Relaxed crystal structures

Y3BiS6 (P21/m), relaxed in r2SCAN+rVV10:
{"group": "P2_1/m", "cell": {"a": 10.701, "b": 3.91, "c": 10.59, "beta": 89.47}, "sites": [["Y", "2e", 0.4819, 0.25, 0.1804], ["Y", "2e", -0.0007, 0.25, 0.3168], ["Y", "2e", 0.812, 0.25, 1.0002], ["Bi", "2e", 0.3155, 0.25, 0.5315], ["S", "2e", 0.3832, 0.25, 0.9398], ["S", "2e", 0.8833, 0.25, 0.554], ["S", "2e", 0.7291, 0.25, 0.2919], ["S", "2e", 0.224, 0.25, 0.1837], ["S", "2e", 0.5467, 0.25, 0.634], ["S", "2e", 0.0457, 0.25, 0.8696]]}

BiSc3S6 (Pnma), relaxed in r2SCAN+rVV10:
{"group": "Pnma", "cell": {"a": 11.735, "b": 11.129, "c": 13.437}, "sites": [["Bi", "8d", 0.2433, 0.0516, 0.1744], ["Sc", "4c", 0.0524, 0.25, 0.87], ["Sc", "4c", 0.0945, 0.25, 0.4109], ["Sc", "8d", 0.0577, 0.588, 0.8902], ["Sc", "8d", 0.0849, 0.5871, 0.4086], ["S", "4c", 0.0894, 0.25, 0.062], ["S", "4c", 0.3005, 0.25, 0.3341], ["S", "4c", 0.3827, 0.25, 0.0399], ["S", "4c", 0.4566, 0.25, 0.7889], ["S", "8d", 0.0448, 0.0846, 0.2826], ["S", "8d", 0.0895, 0.5817, 0.0764], ["S", "8d", 0.1237, 0.0803, 0.536], ["S", "8d", 0.2009, 0.0784, 0.8378]]}
